Relaxed structures from a DFT study of vanadium on Mo's site beside an adatom of H in free-standing monolayer 2H-MoTe2

They can include metastable forms and reference structures, such as a clean host or a free molecule. Learned potentials proposed many of the starting structures, and made any amorphous part.

A slab (HMo35Te72V), relaxed in rev-vdW-DF2:
109
Lattice="21.2289 0 0 -10.6145 18.3848 0 0 0 20" pbc="T T F"
Te 3.532 2.039 8.203
Te 7.071 2.042 8.181
Te 10.613 2.042 8.169
Te 14.156 2.042 8.18
Te 17.695 2.04 8.201
Te -1.77 5.103 8.183
Te 1.768 5.101 8.186
Te 5.304 5.102 8.181
Te 8.844 5.106 8.169
Te 12.383 5.106 8.169
Te 15.923 5.103 8.18
Te -3.539 8.17 8.169
Te 0 8.165 8.179
Te 3.538 8.169 8.169
Te 7.076 8.17 8.168
Te 10.614 8.171 8.169
Te 14.151 8.17 8.168
Te -5.308 11.234 8.169
Te -1.769 11.235 8.167
Te 1.769 11.234 8.167
Te 5.308 11.234 8.169
Te 8.847 11.238 8.18
Te 12.381 11.238 8.18
Te -7.08 14.3 8.183
Te -3.544 14.302 8.179
Te 0 14.299 8.167
Te 3.543 14.302 8.179
Te 7.08 14.301 8.183
Te 10.614 14.304 8.201
Te -5.313 17.365 8.186
Te -1.77 17.364 8.169
Te 1.769 17.364 8.169
Te 5.311 17.365 8.184
Te -0.002 2.009 8.28
Te -8.876 17.379 8.28
Te 8.875 17.38 8.279
Mo 3.578 0.009 10.026
Mo 10.614 -0.001 9.979
Mo 17.649 0.009 10.024
Mo 1.797 3.094 10.026
Mo 5.309 3.065 9.999
Mo 8.847 3.064 9.981
Mo 12.38 3.064 9.98
Mo 15.918 3.065 9.998
Mo 19.429 3.097 10.023
Mo -3.539 6.138 9.988
Mo -0.001 6.127 9.996
Mo 3.538 6.138 9.989
Mo 7.078 6.13 9.981
Mo 10.613 6.127 9.978
Mo 14.149 6.13 9.98
Mo -5.308 9.192 9.978
Mo -1.773 9.195 9.98
Mo 1.772 9.195 9.98
Mo 5.306 9.192 9.979
Mo 8.844 9.189 9.98
Mo 12.384 9.188 9.98
Mo -7.068 12.251 9.987
Mo -3.537 12.252 9.98
Mo 0 12.256 9.977
Mo 3.537 12.252 9.98
Mo 7.067 12.251 9.988
Mo 10.614 12.252 9.998
Mo -5.309 15.32 9.995
Mo -1.765 15.321 9.98
Mo 1.765 15.321 9.98
Mo 5.308 15.321 9.995
Mo 8.832 15.279 10.023
Mo 12.397 15.277 10.022
Mo -3.53 18.379 9.988
Mo 3.529 18.379 9.988
V 21.227 -0.002 10.092
H 21.227 -0.001 11.805
Te 7.088 2.043 11.797
Te 10.614 2.042 11.79
Te 14.14 2.043 11.796
Te 3.56 2.055 11.833
Te 17.667 2.056 11.831
Te -0.003 2.156 11.819
Te -1.783 5.144 11.82
Te 1.781 5.144 11.82
Te 5.313 5.117 11.796
Te 8.847 5.108 11.789
Te 12.38 5.108 11.789
Te 15.914 5.117 11.795
Te -3.542 8.181 11.793
Te -0.001 8.182 11.791
Te 3.54 8.181 11.794
Te 7.076 8.171 11.79
Te 10.614 8.168 11.789
Te 14.152 8.17 11.79
Te -5.3 11.227 11.793
Te -1.767 11.236 11.79
Te 1.766 11.236 11.79
Te 5.299 11.227 11.793
Te 8.839 11.224 11.796
Te 12.389 11.223 11.795
Te -7.051 14.268 11.82
Te -3.529 14.293 11.791
Te 0 14.296 11.79
Te 3.528 14.293 11.791
Te 7.05 14.269 11.82
Te 10.614 14.272 11.83
Te -8.749 17.303 11.819
Te 8.746 17.305 11.82
Te -5.269 17.354 11.82
Te -1.759 17.36 11.794
Te 1.758 17.36 11.793
Te 5.268 17.355 11.82

A slab (HMo35Te72V, charge -1, net moment 1 μB), relaxed in r2SCAN+rVV10:
109
Lattice="21.2375 0 0 -10.6187 18.3922 0 0 0 20" pbc="T T F"
Te -1.771 5.145 7.54
Te 1.77 5.116 7.549
Te -5.3 11.239 7.55
Te 1.77 11.24 7.548
Te 5.306 11.235 7.549
Te 0 14.298 7.549
Te 7.069 14.299 7.529
Te 10.637 14.302 7.543
Te -8.781 17.353 7.528
Te -5.273 17.36 7.544
Te 1.746 17.362 7.545
Te 5.251 17.357 7.5
Te -0.008 2.049 7.606
Te 3.541 2.029 7.576
Te 7.082 2.039 7.555
Te 10.616 2.041 7.554
Te 14.154 2.029 7.582
Te 17.691 2.071 7.56
Te 5.305 5.106 7.56
Te 8.848 5.109 7.562
Te 12.39 5.107 7.557
Te 15.931 5.117 7.566
Te -3.538 8.186 7.553
Te 0.004 8.179 7.561
Te 3.541 8.178 7.558
Te 7.08 8.175 7.553
Te 10.618 8.176 7.556
Te 14.16 8.178 7.563
Te -1.764 11.241 7.557
Te 12.396 11.238 7.556
Te 8.848 11.253 7.582
Te -7.065 14.297 7.572
Te -3.529 14.298 7.553
Te 3.543 14.306 7.583
Te -1.763 17.361 7.555
Te 8.87 17.426 7.702
Mo 8.849 3.059 9.35
Mo 7.074 6.136 9.35
Mo 1.773 9.209 9.35
Mo 5.315 9.201 9.35
Mo 0.009 12.263 9.349
Mo -1.761 15.314 9.35
Mo -0.002 18.388 9.35
V 0.263 0.008 9.362
Mo 17.468 0.036 9.359
Mo 1.795 3.108 9.357
Mo 5.322 3.061 9.351
Mo 12.373 3.066 9.352
Mo 15.927 3.078 9.358
Mo -1.813 3.158 9.359
Mo 0.002 6.136 9.353
Mo 3.535 6.139 9.35
Mo 10.623 6.134 9.351
Mo 14.154 6.134 9.352
Mo -3.53 6.159 9.354
Mo -5.301 9.207 9.351
Mo -1.77 9.203 9.35
Mo 8.847 9.188 9.352
Mo 12.384 9.2 9.352
Mo -7.063 12.24 9.352
Mo 3.539 12.238 9.35
Mo -3.536 12.26 9.35
Mo 7.042 12.28 9.354
Mo 10.647 12.277 9.356
Mo 8.834 15.188 9.354
Mo -5.28 15.329 9.352
Mo 1.745 15.333 9.35
Mo 12.394 15.312 9.356
Mo 5.338 15.355 9.351
Mo 3.51 18.336 9.354
Mo -7.014 18.352 9.356
Mo -3.521 18.384 9.35
Te 8.869 17.437 10.814
Te 3.547 2.032 11.134
Te 7.084 2.038 11.146
Te 10.613 2.041 11.146
Te 14.147 2.029 11.128
Te 0.003 2.067 11.118
Te 5.306 5.107 11.14
Te 8.847 5.109 11.137
Te 12.388 5.108 11.146
Te 15.928 5.123 11.143
Te 0.005 8.182 11.14
Te 3.541 8.178 11.141
Te 7.078 8.174 11.147
Te 10.618 8.175 11.146
Te 14.16 8.179 11.14
Te -1.763 11.242 11.142
Te 8.846 11.248 11.126
Te -7.06 14.294 11.135
Te -3.527 14.297 11.148
Te 3.541 14.304 11.118
Te -1.763 17.36 11.144
Te 17.686 2.081 11.158
Te 1.774 5.123 11.157
Te -1.77 5.152 11.172
Te -3.538 8.19 11.151
Te -5.298 11.239 11.152
Te 1.769 11.24 11.151
Te 5.302 11.232 11.153
Te 12.399 11.235 11.151
Te 0 14.297 11.15
Te 7.061 14.294 11.175
Te 10.642 14.298 11.167
Te -8.766 17.347 11.191
Te -5.266 17.359 11.162
Te 1.74 17.359 11.158
Te 5.239 17.351 11.207
H 8.722 17.317 12.5

A slab (HMo35Te72V, charge -1, net moment 1 μB), relaxed in rev-vdW-DF2:
109
Lattice="21.2289 0 0 -10.6145 18.3848 0 0 0 20" pbc="T T F"
Te 3.533 2.035 8.202
Te 7.071 2.035 8.183
Te 10.614 2.037 8.168
Te 14.157 2.035 8.184
Te 17.694 2.035 8.202
Te -1.769 5.101 8.186
Te 1.767 5.1 8.187
Te 5.302 5.099 8.183
Te 8.843 5.101 8.17
Te 12.384 5.101 8.17
Te 15.926 5.099 8.184
Te -3.538 8.168 8.17
Te -0.001 8.163 8.179
Te 3.536 8.167 8.169
Te 7.075 8.166 8.169
Te 10.614 8.167 8.17
Te 14.152 8.166 8.17
Te -5.306 11.23 8.169
Te -1.769 11.23 8.166
Te 1.767 11.23 8.166
Te 5.304 11.23 8.169
Te 8.845 11.235 8.184
Te 12.383 11.235 8.184
Te -7.078 14.295 8.186
Te -3.542 14.295 8.179
Te -0.001 14.293 8.166
Te 3.54 14.295 8.179
Te 7.076 14.295 8.185
Te 10.614 14.299 8.202
Te -5.31 17.358 8.186
Te -1.769 17.356 8.168
Te 1.767 17.356 8.168
Te 5.308 17.357 8.185
Te -0.002 2.005 8.299
Te -8.876 17.374 8.299
Te 8.875 17.376 8.302
Mo 3.598 0.011 10.027
Mo 17.626 0.012 10.027
Mo 1.813 3.104 10.027
Mo 5.308 3.06 9.997
Mo 8.848 3.06 9.979
Mo 12.378 3.06 9.979
Mo 15.919 3.06 9.998
Mo 19.413 3.105 10.027
Mo -3.536 6.14 9.988
Mo -0.001 6.13 9.996
Mo 3.534 6.139 9.988
Mo 7.078 6.126 9.979
Mo 10.614 6.123 9.976
Mo 14.149 6.126 9.98
Mo -5.307 9.188 9.977
Mo -1.771 9.194 9.979
Mo 1.769 9.194 9.979
Mo 5.305 9.188 9.977
Mo 8.843 9.183 9.98
Mo 12.384 9.183 9.98
Mo -7.061 12.246 9.988
Mo -3.534 12.247 9.979
Mo 3.532 12.246 9.978
Mo 7.059 12.246 9.987
Mo 10.614 12.249 9.998
Mo -0.001 12.251 9.976
Mo -5.303 15.312 9.996
Mo -1.764 15.313 9.978
Mo 1.761 15.314 9.978
Mo 5.301 15.313 9.995
Mo 8.828 15.252 10.027
Mo 12.4 15.253 10.027
Mo -3.527 18.369 9.987
Mo -0.001 18.378 9.976
Mo 3.525 18.368 9.987
V -10.613 18.382 10.118
Te 7.088 2.036 11.791
Te 10.614 2.036 11.786
Te 14.139 2.036 11.79
Te 3.563 2.052 11.834
Te 17.664 2.052 11.834
Te -0.002 2.163 11.817
Te -1.783 5.147 11.821
Te 1.781 5.146 11.82
Te 5.312 5.113 11.791
Te 8.847 5.103 11.785
Te 12.381 5.103 11.786
Te 15.915 5.113 11.792
Te -3.541 8.18 11.792
Te -0.001 8.182 11.79
Te 3.539 8.179 11.791
Te 7.074 8.166 11.786
Te 10.613 8.163 11.786
Te 14.153 8.166 11.786
Te -5.297 11.222 11.792
Te -1.766 11.232 11.788
Te 1.764 11.232 11.788
Te 5.295 11.222 11.791
Te 8.837 11.22 11.791
Te 12.39 11.22 11.792
Te -7.044 14.26 11.821
Te -3.525 14.286 11.789
Te -0.001 14.29 11.787
Te 3.523 14.286 11.789
Te 7.043 14.261 11.82
Te 10.613 14.265 11.834
Te -8.739 17.295 11.817
Te -5.263 17.347 11.82
Te 5.261 17.347 11.82
Te 8.738 17.297 11.814
Te -1.757 17.353 11.79
Te 1.755 17.353 11.79
H -10.612 18.382 11.803

A slab (HMo35Te72V, charge -2, net moment 2 μB), relaxed in rev-vdW-DF2:
109
Lattice="21.2289 0 0 -10.6145 18.3848 0 0 0 20" pbc="T T F"
Te 1.761 11.236 7.544
Te 5.289 11.225 7.546
Te -0.003 14.292 7.545
Te 7.031 14.269 7.484
Te 5.261 17.339 7.484
Te 1.752 17.353 7.545
Te 3.539 2.043 7.581
Te 7.079 2.04 7.558
Te 10.62 2.04 7.555
Te 14.169 2.018 7.588
Te 0.018 2.075 7.563
Te 17.716 2.053 7.568
Te -1.762 5.133 7.551
Te 1.774 5.127 7.551
Te 5.307 5.111 7.558
Te 8.851 5.11 7.567
Te 12.393 5.103 7.557
Te 15.932 5.106 7.56
Te -3.535 8.178 7.554
Te 0.001 8.181 7.558
Te 3.534 8.178 7.559
Te 7.077 8.178 7.555
Te 10.616 8.182 7.558
Te 14.156 8.174 7.565
Te -5.3 11.235 7.555
Te -1.766 11.238 7.559
Te 12.388 11.245 7.561
Te 8.832 11.262 7.589
Te -7.05 14.292 7.552
Te -3.529 14.296 7.558
Te 3.54 14.301 7.596
Te 10.637 14.317 7.571
Te -8.806 17.362 7.562
Te -5.286 17.357 7.552
Te -1.765 17.356 7.559
Te 8.878 17.381 7.721
Mo 17.457 0.014 9.368
V 0.241 0.135 9.382
Mo -1.752 3.128 9.373
Mo 1.782 3.121 9.373
Mo 5.324 3.074 9.367
Mo 8.851 3.056 9.364
Mo 12.381 3.062 9.366
Mo 15.946 3.074 9.37
Mo -3.528 6.148 9.367
Mo 0.003 6.147 9.368
Mo 3.54 6.144 9.366
Mo 7.072 6.137 9.365
Mo 10.629 6.137 9.365
Mo 14.157 6.125 9.366
Mo -5.296 9.199 9.366
Mo -1.77 9.197 9.365
Mo 1.764 9.21 9.365
Mo 5.304 9.195 9.365
Mo 8.841 9.191 9.366
Mo 12.383 9.198 9.367
Mo 3.525 12.22 9.365
Mo -7.055 12.255 9.369
Mo -3.534 12.254 9.366
Mo 0.008 12.261 9.364
Mo 7.005 12.288 9.368
Mo 10.636 12.271 9.372
Mo 8.739 15.11 9.369
Mo -8.78 15.305 9.374
Mo -5.289 15.314 9.369
Mo -1.756 15.307 9.365
Mo 1.731 15.327 9.365
Mo 5.357 15.349 9.366
Mo 3.53 18.307 9.368
Mo -7.021 18.368 9.374
Mo -3.523 18.379 9.366
Mo 0.002 18.381 9.365
Te 8.885 17.385 10.803
Te 14.163 2.018 11.148
Te 8.829 11.256 11.149
Te 3.538 14.299 11.134
Te 3.545 2.047 11.162
Te 7.082 2.041 11.173
Te 10.619 2.04 11.174
Te 0.024 2.094 11.192
Te 17.71 2.06 11.174
Te -1.763 5.139 11.188
Te 1.777 5.136 11.187
Te 5.308 5.113 11.173
Te 8.851 5.11 11.162
Te 12.392 5.103 11.173
Te 15.931 5.111 11.176
Te -3.535 8.18 11.178
Te 0.002 8.184 11.174
Te 3.534 8.179 11.171
Te 7.076 8.176 11.175
Te 10.616 8.18 11.174
Te 14.157 8.173 11.167
Te -5.297 11.234 11.179
Te -1.764 11.238 11.171
Te 1.76 11.236 11.185
Te 5.285 11.222 11.186
Te 12.391 11.24 11.177
Te -7.045 14.288 11.19
Te -3.525 14.294 11.175
Te -0.003 14.291 11.185
Te 10.638 14.309 11.174
Te 5.252 17.336 11.249
Te -8.787 17.359 11.194
Te -5.277 17.356 11.187
Te -1.763 17.356 11.171
Te 1.747 17.351 11.186
Te 7.024 14.265 11.25
H 8.722 17.292 12.516
